Relaxed structures: P63/mmc WSe2(0001) on Pnma TlAgTe(001)

9 cells of WSe2(0001) on 2 of TlAgTe(001), with [2-1-10] along [010]; the film is strained by +1.8% and −1.5% in the plane and +0.2% along its normal. The learned potential PET-MAD placed the film on the substrate, for up to three pairs of terminations. DFT then relaxed up to 6 Å on each side of the interface, with the rest of the substrate held and the rest of the film rigid, and the same atoms of each slab alone.

The interface (24 Ag, 72 Se, 24 Te, 24 Tl and 36 W atoms), relaxed in r2SCAN+rVV10:
180
Lattice="-9.7517 0 0 -4.8758 -8.7247 0 0 0 64" pbc="T T F"
Tl -10.966 -4.087 7.571
Tl -6.09 -4.087 7.571
Te -8.53 -2.106 8.321
Te -3.654 -2.106 8.321
Ag -13.4 -8.202 9.243
Ag -8.524 -8.202 9.243
Ag -6.092 -1.274 9.802
Ag -1.216 -1.274 9.802
Te -10.963 -6.949 9.866
Te -6.088 -6.949 9.866
Tl -8.528 -4.534 10.674
Tl -3.652 -4.534 10.674
Tl -8.533 -0.233 12.069
Tl -3.657 -0.233 12.069
Te -10.97 -2.724 12.31
Te -6.095 -2.724 12.31
Ag -10.97 -5.879 12.485
Ag -6.094 -5.879 12.485
Ag -8.533 -2.937 13.813
Ag -3.657 -2.937 13.813
Te -8.533 -5.976 13.99
Te -3.657 -5.976 13.99
Tl -10.971 -8.616 14.54
Tl -6.095 -8.616 14.54
Tl -10.971 -4.254 15.723
Tl -6.095 -4.254 15.723
Te -8.533 -1.614 16.273
Te -3.657 -1.614 16.273
Ag -13.409 -7.299 16.45
Ag -8.533 -7.299 16.45
Ag -6.095 -1.425 17.728
Ag -1.219 -1.425 17.728
Te -10.971 -7.111 17.905
Te -6.095 -7.111 17.905
Tl -8.533 -4.471 18.455
Tl -3.657 -4.471 18.455
Tl -8.533 -0.109 19.638
Tl -3.657 -0.109 19.638
Te -10.971 -2.749 20.188
Te -6.095 -2.749 20.188
Ag -10.971 -5.788 20.365
Ag -6.095 -5.788 20.365
Ag -8.533 -2.937 21.643
Ag -3.657 -2.937 21.643
Te -8.533 -5.976 21.82
Te -3.657 -5.976 21.82
Tl -10.971 -8.616 22.37
Tl -6.095 -8.616 22.37
Tl -10.971 -4.254 23.553
Tl -6.095 -4.254 23.553
Te -8.533 -1.614 24.104
Te -3.657 -1.614 24.104
Ag -13.409 -7.299 24.28
Ag -8.533 -7.299 24.28
Ag -6.092 -1.662 25.581
Ag -1.216 -1.649 25.598
Te -10.974 -7.072 25.762
Te -6.099 -7.076 25.775
Tl -8.533 -4.608 26.091
Tl -3.665 -4.608 26.091
Tl -8.528 -0.147 27.385
Tl -3.661 -0.148 27.383
Te -6.103 -2.652 28.2
Ag -10.977 -5.651 28.289
Ag -6.1 -5.685 28.32
Te -10.98 -2.549 28.258
Ag -8.563 -3.789 28.908
Ag -3.639 -3.792 28.908
Te -8.569 -6.412 29.742
Te -3.636 -6.415 29.742
Tl -10.974 -8.589 30.224
Tl -6.104 -8.485 30.311
Se -6.108 -4.555 33.235
Se -9.359 -4.545 33.247
Se -2.857 -4.545 33.247
Se -7.737 -1.643 33.246
Se -4.479 -1.642 33.245
Se -7.727 -7.468 33.268
Se -4.489 -7.468 33.268
Se -10.984 -7.445 33.276
Se -1.232 -1.65 33.266
W -12.612 -8.444 34.923
W -9.356 -8.444 34.923
W -6.108 -8.448 34.938
W -10.984 -5.516 34.922
W -7.734 -5.53 34.911
W -4.482 -5.53 34.911
W -9.355 -2.627 34.923
W -6.108 -2.625 34.906
W -2.861 -2.627 34.923
Se -10.984 -7.455 36.582
Se -7.736 -7.456 36.588
Se -4.48 -7.456 36.588
Se -9.352 -4.551 36.585
Se -2.863 -4.551 36.585
Se -6.108 -4.55 36.572
Se -1.232 -1.653 36.591
Se -7.727 -1.646 36.581
Se -4.489 -1.646 36.581
Se -12.613 -8.428 39.82
Se -9.362 -8.428 39.82
Se -6.112 -8.428 39.82
Se -10.987 -5.52 39.82
Se -7.737 -5.52 39.82
Se -4.486 -5.52 39.82
Se -9.362 -2.612 39.82
Se -6.112 -2.612 39.82
Se -2.861 -2.612 39.82
W -10.987 -7.448 41.486
W -7.737 -7.448 41.486
W -4.486 -7.448 41.486
W -9.362 -4.539 41.486
W -6.111 -4.539 41.486
W -2.861 -4.539 41.486
W -7.737 -1.631 41.486
W -4.486 -1.631 41.486
W -1.235 -1.631 41.486
Se -12.613 -8.429 43.152
Se -9.363 -8.429 43.152
Se -6.112 -8.429 43.152
Se -10.988 -5.521 43.152
Se -7.737 -5.521 43.152
Se -4.487 -5.521 43.152
Se -9.363 -2.612 43.152
Se -6.112 -2.612 43.152
Se -2.862 -2.612 43.152
Se -10.988 -7.447 46.376
Se -7.738 -7.447 46.376
Se -4.487 -7.447 46.376
Se -9.363 -4.539 46.376
Se -6.112 -4.539 46.376
Se -2.862 -4.539 46.376
Se -7.738 -1.631 46.376
Se -4.487 -1.631 46.376
Se -1.236 -1.631 46.376
W -12.614 -8.428 48.04
W -9.363 -8.428 48.04
W -6.113 -8.428 48.04
W -10.988 -5.519 48.04
W -7.738 -5.519 48.04
W -4.487 -5.519 48.04
W -9.363 -2.611 48.04
W -6.113 -2.611 48.04
W -2.862 -2.611 48.04
Se -10.987 -7.446 49.704
Se -7.737 -7.446 49.704
Se -4.486 -7.446 49.704
Se -9.362 -4.538 49.704
Se -6.112 -4.538 49.704
Se -2.861 -4.538 49.704
Se -7.737 -1.63 49.704
Se -4.486 -1.63 49.704
Se -1.236 -1.63 49.704
Se -12.615 -8.453 53.022
Se -9.364 -8.453 53.022
Se -6.114 -8.453 53.022
Se -10.99 -5.544 53.022
Se -7.739 -5.544 53.022
Se -4.488 -5.544 53.022
Se -9.364 -2.636 53.022
Se -6.114 -2.636 53.022
Se -2.863 -2.636 53.022
W -10.99 -7.472 54.682
W -7.739 -7.472 54.682
W -4.489 -7.472 54.682
W -9.365 -4.564 54.682
W -6.114 -4.564 54.682
W -2.864 -4.564 54.682
W -7.739 -1.656 54.682
W -4.489 -1.656 54.682
W -1.238 -1.656 54.682
Se -12.613 -8.452 56.345
Se -9.363 -8.452 56.345
Se -6.112 -8.452 56.345
Se -10.988 -5.544 56.345
Se -7.738 -5.544 56.345
Se -4.487 -5.544 56.345
Se -9.363 -2.635 56.345
Se -6.112 -2.635 56.345
Se -2.862 -2.635 56.345

The strained slab of P63/mmc WSe2(0001) alone (72 Se and 36 W atoms), relaxed in r2SCAN+rVV10:
108
Lattice="-9.7517 0 0 -4.8758 -8.7247 0 0 0 38.4" pbc="T T F"
Se -10.987 -7.462 7.618
Se -7.737 -7.461 7.618
Se -4.487 -7.462 7.618
Se -9.362 -4.554 7.618
Se -6.112 -4.553 7.618
Se -2.861 -4.553 7.619
Se -7.737 -1.645 7.618
Se -4.486 -1.645 7.619
Se -1.236 -1.645 7.619
W -12.614 -8.441 9.281
W -9.364 -8.442 9.281
W -6.113 -8.441 9.281
W -10.989 -5.533 9.281
W -7.739 -5.533 9.281
W -4.488 -5.533 9.281
W -9.364 -2.625 9.281
W -6.113 -2.625 9.281
W -2.862 -2.625 9.281
Se -10.988 -7.461 10.943
Se -7.738 -7.461 10.942
Se -4.488 -7.461 10.942
Se -9.363 -4.553 10.942
Se -6.113 -4.552 10.941
Se -2.862 -4.553 10.942
Se -7.738 -1.644 10.942
Se -4.488 -1.645 10.942
Se -1.237 -1.644 10.942
Se -12.618 -8.51 14.257
Se -9.367 -8.51 14.257
Se -6.117 -8.51 14.257
Se -10.993 -5.602 14.257
Se -7.742 -5.602 14.257
Se -4.492 -5.602 14.257
Se -9.367 -2.694 14.257
Se -6.117 -2.694 14.257
Se -2.866 -2.694 14.257
W -10.993 -7.53 15.923
W -7.742 -7.53 15.923
W -4.492 -7.53 15.923
W -9.367 -4.621 15.923
W -6.117 -4.621 15.923
W -2.866 -4.621 15.923
W -7.742 -1.713 15.923
W -4.492 -1.713 15.923
W -1.241 -1.713 15.923
Se -12.619 -8.511 17.589
Se -9.368 -8.511 17.589
Se -6.118 -8.511 17.589
Se -10.993 -5.603 17.589
Se -7.743 -5.603 17.589
Se -4.492 -5.603 17.589
Se -9.368 -2.694 17.589
Se -6.118 -2.694 17.589
Se -2.867 -2.694 17.589
Se -10.994 -7.529 20.813
Se -7.743 -7.529 20.813
Se -4.493 -7.529 20.813
Se -9.368 -4.621 20.813
Se -6.118 -4.621 20.813
Se -2.867 -4.621 20.813
Se -7.743 -1.713 20.813
Se -4.492 -1.713 20.813
Se -1.242 -1.713 20.813
W -12.619 -8.51 22.477
W -9.369 -8.51 22.477
W -6.118 -8.51 22.477
W -10.994 -5.601 22.477
W -7.743 -5.601 22.477
W -4.493 -5.601 22.477
W -9.369 -2.693 22.477
W -6.118 -2.693 22.477
W -2.868 -2.693 22.477
Se -10.993 -7.529 24.141
Se -7.742 -7.529 24.141
Se -4.492 -7.529 24.141
Se -9.368 -4.62 24.141
Se -6.117 -4.62 24.141
Se -2.866 -4.62 24.141
Se -7.742 -1.712 24.141
Se -4.492 -1.712 24.141
Se -1.241 -1.712 24.141
Se -12.62 -8.534 27.459
Se -9.37 -8.534 27.459
Se -6.119 -8.534 27.459
Se -10.995 -5.626 27.459
Se -7.744 -5.626 27.459
Se -4.494 -5.626 27.459
Se -9.37 -2.718 27.459
Se -6.119 -2.718 27.459
Se -2.869 -2.718 27.459
W -10.995 -7.554 29.119
W -7.745 -7.554 29.119
W -4.494 -7.554 29.119
W -9.37 -4.646 29.119
W -6.12 -4.646 29.119
W -2.869 -4.646 29.119
W -7.745 -1.738 29.119
W -4.494 -1.738 29.119
W -1.244 -1.738 29.119
Se -12.619 -8.534 30.782
Se -9.368 -8.534 30.782
Se -6.118 -8.534 30.782
Se -10.994 -5.626 30.782
Se -7.743 -5.626 30.782
Se -4.492 -5.626 30.782
Se -9.368 -2.717 30.782
Se -6.118 -2.717 30.782
Se -2.867 -2.717 30.782

The interface (24 Ag, 72 Se, 24 Te, 24 Tl and 36 W atoms), relaxed in r2SCAN+rVV10:
180
Lattice="-9.7517 0 0 -4.8758 -8.7247 0 0 0 61.44" pbc="T T F"
Te -8.527 -6.085 6.541
Te -3.651 -6.085 6.541
Tl -10.961 -8.374 6.907
Tl -6.085 -8.374 6.907
Ag -8.53 -3.561 7.333
Ag -3.654 -3.561 7.333
Tl -10.966 -4.614 8.665
Tl -6.09 -4.614 8.665
Te -8.533 -1.441 8.902
Te -3.658 -1.441 8.902
Ag -13.406 -7.132 9.136
Ag -8.531 -7.132 9.136
Ag -6.094 -1.536 10.34
Ag -1.218 -1.536 10.34
Te -10.969 -7.217 10.666
Te -6.093 -7.217 10.666
Tl -8.528 -4.423 11.232
Tl -3.652 -4.423 11.232
Tl -8.533 -0.109 12.337
Tl -3.657 -0.109 12.337
Te -10.971 -2.749 12.887
Te -6.095 -2.749 12.887
Ag -10.971 -5.788 13.064
Ag -6.095 -5.788 13.064
Ag -8.533 -2.937 14.342
Ag -3.657 -2.937 14.342
Te -8.533 -5.976 14.519
Te -3.657 -5.976 14.519
Tl -10.971 -8.616 15.069
Tl -6.095 -8.616 15.069
Tl -10.971 -4.254 16.252
Tl -6.095 -4.254 16.252
Te -8.533 -1.614 16.802
Te -3.657 -1.614 16.802
Ag -13.409 -7.299 16.979
Ag -8.533 -7.299 16.979
Ag -6.095 -1.425 18.257
Ag -1.219 -1.425 18.257
Te -10.971 -7.111 18.434
Te -6.095 -7.111 18.434
Tl -8.533 -4.471 18.985
Tl -3.657 -4.471 18.985
Tl -8.533 -0.109 20.167
Tl -3.657 -0.109 20.167
Te -10.971 -2.749 20.718
Te -6.095 -2.749 20.718
Ag -10.971 -5.788 20.894
Ag -6.095 -5.788 20.894
Ag -8.533 -2.937 22.172
Ag -3.657 -2.937 22.172
Te -8.533 -5.976 22.349
Te -3.657 -5.976 22.349
Tl -10.971 -8.616 22.9
Tl -6.095 -8.616 22.9
Tl -6.1 -4.31 24.029
Tl -10.97 -4.304 24.059
Te -3.661 -1.502 24.541
Te -8.514 -1.516 24.553
Ag -13.41 -7.112 24.924
Ag -8.536 -7.1 24.928
Ag -6.083 -1.597 26.034
Ag -1.219 -1.558 25.987
Te -10.97 -7.295 26.373
Te -6.099 -7.278 26.38
Tl -3.703 -4.085 26.622
Tl -8.502 -4.094 26.652
Ag -10.994 -5.2 27.992
Ag -6.088 -5.286 28.131
Tl -8.524 -0.246 28.323
Tl -3.656 -0.238 28.357
Te -10.985 -2.6 28.531
Te -6.081 -2.664 28.583
Se -12.283 -6.75 31.732
Se -9.041 -6.748 31.737
Se -5.789 -6.749 31.721
Se -7.427 -3.855 31.743
Se -4.154 -3.848 31.729
Se -9.039 -0.945 31.736
Se -5.787 -0.921 31.743
Se -2.536 -0.936 31.738
Se -10.657 -3.866 31.764
W -13.913 -7.733 33.392
W -10.663 -7.73 33.409
W -7.413 -7.732 33.398
W -12.291 -4.829 33.412
W -9.036 -4.832 33.425
W -5.787 -4.823 33.394
W -10.665 -1.926 33.4
W -7.409 -1.921 33.397
W -4.164 -1.918 33.396
Se -12.295 -6.758 35.068
Se -9.033 -6.762 35.075
Se -5.785 -6.752 35.054
Se -10.667 -3.844 35.08
Se -7.404 -3.842 35.071
Se -4.167 -3.842 35.065
Se -9.037 -0.937 35.057
Se -5.787 -0.939 35.065
Se -2.537 -0.938 35.06
Se -13.918 -7.723 38.3
Se -10.668 -7.723 38.3
Se -7.417 -7.723 38.3
Se -12.293 -4.815 38.3
Se -9.043 -4.815 38.3
Se -5.792 -4.815 38.3
Se -10.668 -1.907 38.3
Se -7.417 -1.907 38.3
Se -4.167 -1.907 38.3
W -12.293 -6.743 39.966
W -9.042 -6.743 39.966
W -5.792 -6.743 39.966
W -10.668 -3.834 39.966
W -7.417 -3.834 39.966
W -4.167 -3.834 39.966
W -9.042 -0.926 39.966
W -5.792 -0.926 39.966
W -2.541 -0.926 39.966
Se -13.919 -7.724 41.631
Se -10.668 -7.724 41.631
Se -7.418 -7.724 41.631
Se -12.294 -4.816 41.631
Se -9.043 -4.816 41.631
Se -5.793 -4.816 41.631
Se -10.668 -1.907 41.631
Se -7.418 -1.907 41.631
Se -4.167 -1.907 41.631
Se -12.294 -6.742 44.856
Se -9.043 -6.742 44.856
Se -5.793 -6.742 44.856
Se -10.669 -3.834 44.856
Se -7.418 -3.834 44.856
Se -4.168 -3.834 44.856
Se -9.043 -0.926 44.856
Se -5.793 -0.926 44.856
Se -2.542 -0.926 44.856
W -13.92 -7.723 46.52
W -10.669 -7.723 46.52
W -7.418 -7.723 46.52
W -12.294 -4.814 46.52
W -9.044 -4.814 46.52
W -5.793 -4.814 46.52
W -10.669 -1.906 46.52
W -7.419 -1.906 46.52
W -4.168 -1.906 46.52
Se -12.293 -6.742 48.184
Se -9.043 -6.742 48.184
Se -5.792 -6.742 48.184
Se -10.668 -3.833 48.184
Se -7.417 -3.833 48.184
Se -4.167 -3.833 48.184
Se -9.043 -0.925 48.184
Se -5.792 -0.925 48.184
Se -2.542 -0.925 48.184
Se -13.921 -7.747 51.502
Se -10.67 -7.747 51.502
Se -7.42 -7.747 51.502
Se -12.295 -4.839 51.502
Se -9.045 -4.839 51.502
Se -5.794 -4.839 51.502
Se -10.67 -1.931 51.502
Se -7.42 -1.931 51.502
Se -4.169 -1.931 51.502
W -12.296 -6.767 53.162
W -9.045 -6.767 53.162
W -5.795 -6.767 53.162
W -10.671 -3.859 53.162
W -7.42 -3.859 53.162
W -4.169 -3.859 53.162
W -9.045 -0.951 53.162
W -5.795 -0.951 53.162
W -2.544 -0.951 53.162
Se -13.919 -7.747 54.825
Se -10.669 -7.747 54.825
Se -7.418 -7.747 54.825
Se -12.294 -4.839 54.825
Se -9.043 -4.839 54.825
Se -5.793 -4.839 54.825
Se -10.669 -1.93 54.825
Se -7.418 -1.93 54.825
Se -4.168 -1.93 54.825

The interface (24 Ag, 72 Se, 24 Te, 24 Tl and 36 W atoms), relaxed in r2SCAN+rVV10:
180
Lattice="-9.7517 0 0 -4.8758 -8.7247 0 0 0 64" pbc="T T F"
Tl -6.088 -0.215 6.884
Tl -1.213 -0.215 6.884
Te -8.539 -1.992 8.155
Te -3.663 -1.992 8.155
Ag -13.396 -8.197 9.308
Ag -8.52 -8.197 9.308
Ag -6.098 -1.329 9.836
Ag -1.222 -1.329 9.836
Te -10.958 -6.947 9.886
Te -6.082 -6.947 9.886
Tl -8.527 -4.476 10.422
Tl -3.651 -4.476 10.422
Tl -8.534 -0.228 12.105
Tl -3.658 -0.228 12.105
Te -10.971 -2.775 12.263
Te -6.095 -2.775 12.263
Ag -10.971 -5.843 12.488
Ag -6.095 -5.843 12.488
Ag -8.533 -2.937 13.778
Ag -3.657 -2.937 13.778
Te -8.533 -5.976 13.954
Te -3.657 -5.976 13.954
Tl -10.971 -8.616 14.505
Tl -6.095 -8.616 14.505
Tl -10.971 -4.254 15.687
Tl -6.095 -4.254 15.687
Te -8.533 -1.614 16.238
Te -3.657 -1.614 16.238
Ag -13.409 -7.299 16.415
Ag -8.533 -7.299 16.415
Ag -6.095 -1.425 17.693
Ag -1.219 -1.425 17.693
Te -10.971 -7.111 17.869
Te -6.095 -7.111 17.869
Tl -8.533 -4.471 18.42
Tl -3.657 -4.471 18.42
Tl -8.533 -0.109 19.603
Tl -3.657 -0.109 19.603
Te -10.971 -2.749 20.153
Te -6.095 -2.749 20.153
Ag -10.971 -5.788 20.33
Ag -6.095 -5.788 20.33
Ag -8.533 -2.937 21.608
Ag -3.657 -2.937 21.608
Te -8.533 -5.976 21.785
Te -3.657 -5.976 21.785
Tl -10.971 -8.616 22.335
Tl -6.095 -8.616 22.335
Tl -10.971 -4.254 23.518
Tl -6.095 -4.254 23.518
Te -8.533 -1.614 24.068
Te -3.657 -1.614 24.068
Ag -13.409 -7.299 24.245
Ag -8.533 -7.299 24.245
Ag -6.093 -1.515 25.539
Ag -1.217 -1.472 25.502
Te -10.978 -7.131 25.74
Te -6.101 -7.114 25.747
Tl -8.563 -4.598 25.944
Tl -3.665 -4.597 25.946
Tl -8.533 -0.105 27.621
Tl -3.657 -0.106 27.618
Te -10.966 -2.587 28.064
Te -6.09 -2.577 28.135
Ag -10.993 -5.921 28.281
Ag -6.108 -5.874 28.274
Ag -8.52 -3.851 28.716
Ag -3.654 -3.851 28.72
Te -8.581 -6.36 29.875
Te -3.654 -6.358 29.883
Tl -10.976 -4.213 30.948
Tl -6.115 -4.409 31.013
Se -6.174 -8.42 33.944
Se -12.674 -8.425 33.953
Se -9.427 -8.425 33.953
Se -11.051 -5.536 33.976
Se -7.8 -5.513 33.954
Se -4.548 -5.515 33.957
Se -9.419 -2.603 33.952
Se -6.175 -2.591 33.97
Se -2.929 -2.604 33.95
W -11.05 -7.456 35.63
W -7.8 -7.442 35.615
W -4.549 -7.444 35.617
W -9.423 -4.531 35.619
W -6.174 -4.53 35.621
W -2.925 -4.531 35.619
W -7.803 -1.62 35.628
W -4.545 -1.621 35.627
W -1.299 -1.626 35.611
Se -12.682 -8.422 37.292
Se -9.418 -8.422 37.29
Se -6.175 -8.424 37.276
Se -11.05 -5.515 37.284
Se -7.799 -5.514 37.282
Se -4.549 -5.514 37.282
Se -9.431 -2.606 37.283
Se -6.174 -2.604 37.288
Se -2.918 -2.606 37.283
Se -11.052 -7.454 40.518
Se -7.801 -7.454 40.518
Se -4.551 -7.454 40.518
Se -9.426 -4.545 40.518
Se -6.176 -4.545 40.518
Se -2.925 -4.545 40.518
Se -7.801 -1.637 40.518
Se -4.551 -1.637 40.518
Se -1.3 -1.637 40.518
W -12.677 -8.434 42.184
W -9.426 -8.434 42.184
W -6.176 -8.434 42.184
W -11.051 -5.526 42.184
W -7.801 -5.526 42.184
W -4.55 -5.526 42.184
W -9.426 -2.618 42.184
W -6.176 -2.618 42.184
W -2.925 -2.618 42.184
Se -11.052 -7.453 43.849
Se -7.802 -7.453 43.849
Se -4.551 -7.453 43.849
Se -9.427 -4.545 43.849
Se -6.176 -4.545 43.849
Se -2.926 -4.545 43.849
Se -7.802 -1.637 43.849
Se -4.551 -1.637 43.849
Se -1.301 -1.637 43.849
Se -12.678 -8.435 47.074
Se -9.427 -8.435 47.074
Se -6.177 -8.435 47.074
Se -11.053 -5.526 47.074
Se -7.802 -5.526 47.074
Se -4.551 -5.526 47.074
Se -9.427 -2.618 47.074
Se -6.177 -2.618 47.074
Se -2.926 -2.618 47.074
W -11.053 -7.454 48.738
W -7.802 -7.454 48.738
W -4.552 -7.454 48.738
W -9.428 -4.546 48.738
W -6.177 -4.546 48.738
W -2.926 -4.546 48.738
W -7.802 -1.638 48.738
W -4.552 -1.638 48.738
W -1.301 -1.638 48.738
Se -12.677 -8.435 50.402
Se -9.427 -8.435 50.402
Se -6.176 -8.435 50.402
Se -11.052 -5.527 50.402
Se -7.801 -5.527 50.402
Se -4.551 -5.527 50.402
Se -9.427 -2.619 50.402
Se -6.176 -2.619 50.402
Se -2.925 -2.619 50.402
Se -11.054 -7.429 53.72
Se -7.803 -7.429 53.72
Se -4.553 -7.429 53.72
Se -9.429 -4.521 53.72
Se -6.178 -4.521 53.72
Se -2.927 -4.521 53.72
Se -7.803 -1.613 53.72
Se -4.553 -1.613 53.72
Se -1.302 -1.613 53.72
W -12.68 -8.41 55.38
W -9.429 -8.41 55.38
W -6.178 -8.41 55.38
W -11.054 -5.502 55.38
W -7.804 -5.502 55.38
W -4.553 -5.502 55.38
W -9.429 -2.593 55.38
W -6.178 -2.593 55.38
W -2.928 -2.593 55.38
Se -11.052 -7.43 57.043
Se -7.802 -7.43 57.043
Se -4.551 -7.43 57.043
Se -9.427 -4.522 57.043
Se -6.177 -4.522 57.043
Se -2.926 -4.522 57.043
Se -7.802 -1.613 57.043
Se -4.551 -1.613 57.043
Se -1.301 -1.613 57.043
